Relaxed surfaces of Ge3Sb4Te3 (R3m)

Miller indices refer to the conventional cell with roughly a = 4.2 Å, c = 57.4 Å. A slab's termination, or an adsorbate's site, needn't be the most stable one. Unless it was free, the lattice is the bulk crystal's, which may come from another functional.

A (0001) slab (3 Ge, 4 Sb and 3 Te atoms), relaxed in r2SCAN+rVV10 with the first 4 atoms held:
10
Lattice="4.1938 0 0 -2.0969 3.632 0 0 0 30.6404" pbc="T T F"
Sb 0 0 12.163
Te 0 2.421 14.89
Ge 2.097 1.211 16.298
Te 0 0 18.479
Te 0 0 7.127
Ge 0 2.421 8.518
Sb 2.097 1.211 10.596
Ge 0 2.421 19.878
Sb 2.097 1.211 21.95
Sb 0 0 23.524

A (11-20) slab (15 Ge, 20 Sb and 15 Te atoms), relaxed in r2SCAN+rVV10:
50
Lattice="7.2639 0 0 2.4213 19.0603 0 0 0 22.6677" pbc="T T F"
Sb 2.457 2.176 7.129
Te 7.384 6.321 7.102
Sb 4.896 9.847 7.136
Te 2.518 14.083 7.219
Te 7.372 17.674 7.175
Sb 4.698 3.807 7.298
Sb 7.102 11.495 7.341
Ge 7.124 0.022 7.398
Ge 2.295 7.695 7.397
Ge 4.706 15.472 7.408
Ge 6.026 7.839 8.901
Ge 3.577 0.207 8.954
Te 3.79 6.06 9.12
Ge 8.462 15.536 9.128
Sb 6.13 2.015 9.191
Sb 1.22 3.698 9.222
Sb 1.284 9.675 9.199
Sb 3.63 11.373 9.213
Te 6.193 13.789 9.193
Te 3.751 17.514 9.205
Ge 7.058 0.037 11.334
Sb 2.469 2.051 11.334
Sb 4.833 3.543 11.334
Te 7.279 6.407 11.334
Ge 2.209 7.691 11.334
Sb 4.878 9.753 11.334
Sb 7.247 11.234 11.334
Te 2.495 14.047 11.334
Ge 4.745 15.331 11.334
Te 7.3 17.765 11.334
Sb 1.22 3.698 13.446
Sb 6.13 2.015 13.477
Te 3.79 6.06 13.548
Sb 1.284 9.675 13.469
Sb 3.63 11.373 13.455
Te 6.193 13.789 13.474
Ge 8.462 15.536 13.54
Te 3.751 17.514 13.463
Ge 3.577 0.207 13.713
Ge 6.026 7.839 13.767
Ge 7.124 0.022 15.269
Ge 2.295 7.695 15.27
Sb 7.102 11.495 15.327
Ge 4.706 15.472 15.26
Sb 4.698 3.807 15.37
Te 2.518 14.083 15.449
Sb 2.457 2.176 15.538
Sb 4.896 9.847 15.531
Te 7.372 17.674 15.493
Te 7.384 6.321 15.566

A (0001) slab (3 Ge, 4 Sb and 3 Te atoms), relaxed in r2SCAN+rVV10 with the first 4 atoms held:
10
Lattice="4.1938 0 0 -2.0969 3.632 0 0 0 30.6129" pbc="T T F"
Ge 0 0 12.136
Sb 0 2.421 14.172
Sb 2.097 1.211 15.75
Te 0 0 18.45
Te 0 0 7.153
Ge 0 2.421 8.537
Te 2.097 1.211 10.745
Ge 0 2.421 19.848
Sb 2.097 1.211 21.907
Sb 0 0 23.478

A (1 0 -1 10) slab (12 Ge, 16 Sb and 12 Te atoms), relaxed in r2SCAN+rVV10 with the first 20 atoms held:
40
Lattice="4.1938 0 0 0 22.5801 0 0 0 23.9708" pbc="T T F"
Te 2.097 0.846 10.206
Te 2.097 5.174 10.325
Te 2.097 14.287 10.274
Ge 0 2.683 10.473
Sb 2.097 9.378 10.523
Ge 0 16.118 10.545
Sb 2.097 18.497 10.468
Ge 0 7.01 10.593
Sb 0 20.475 10.646
Sb 0 11.359 10.699
Te 0 2.793 13.272
Te 0 16.235 13.339
Te 0 7.121 13.391
Ge 2.097 4.63 13.539
Sb 0 20.444 13.534
Sb 0 11.325 13.589
Ge 2.097 18.065 13.611
Ge 2.097 8.958 13.659
Sb 2.097 22.422 13.712
Sb 2.097 13.306 13.765
Ge 2.097 0.402 7.505
Te 0 3.073 7.534
Te 0 21.2 7.514
Ge 2.097 4.852 7.585
Sb 2.097 9.154 7.646
Te 0 12.069 7.56
Ge 2.097 13.844 7.571
Sb 2.097 18.25 7.588
Sb 0 7.244 7.665
Sb 0 16.338 7.651
Ge 0 6.795 16.184
Sb 0 2.166 16.278
Te 2.097 5.012 16.333
Ge 0 20.232 16.315
Ge 0 11.088 16.378
Sb 0 15.62 16.378
Sb 2.097 0.237 16.547
Te 2.097 18.489 16.477
Te 2.097 9.333 16.552
Sb 2.097 13.693 16.606

A (10-17) slab (12 Ge, 16 Sb and 12 Te atoms), relaxed in r2SCAN+rVV10 with the first 14 atoms held:
40
Lattice="4.1938 0 0 -2.0969 20.8593 0 0 0 27.2757" pbc="T T F"
Ge 0 3.123 11.471
Sb 2.097 5.487 11.744
Sb 0 7.417 12.211
Te 2.097 10.401 12.209
Ge 0 12.179 12.744
Te 2.097 14.665 12.964
Ge 0 16.442 13.498
Sb 2.097 18.794 13.777
Sb 0 20.728 14.243
Te 0 2.828 14.252
Ge 2.097 4.598 14.789
Sb 0 6.963 15.063
Sb 2.097 8.893 15.53
Te 0 11.877 15.528
Sb 2.097 15.302 7.197
Sb 0 17.184 7.602
Te 2.097 20.39 7.955
Ge 2.097 1.242 8.441
Sb 0 3.677 8.673
Sb 2.097 5.603 8.879
Te 0 8.542 9.238
Ge 2.097 10.326 9.458
Te 0 12.997 9.867
Ge 2.097 14.769 9.881
Sb 0 17.155 10.551
Sb 2.097 19.137 10.741
Te 2.097 1.268 11.213
Ge 2.097 13.767 15.904
Te 0 16.39 16.493
Ge 2.097 18.223 16.701
Sb 0 1.831 17.228
Sb 0 20.743 17.187
Te 2.097 4.626 17.689
Ge 0 6.386 17.772
Sb 2.097 8.955 18.396
Sb 0 10.922 18.377
Te 2.097 13.799 18.897
Ge 0 15.549 19.156
Te 2.097 18.255 19.689
Ge 0 19.999 19.927
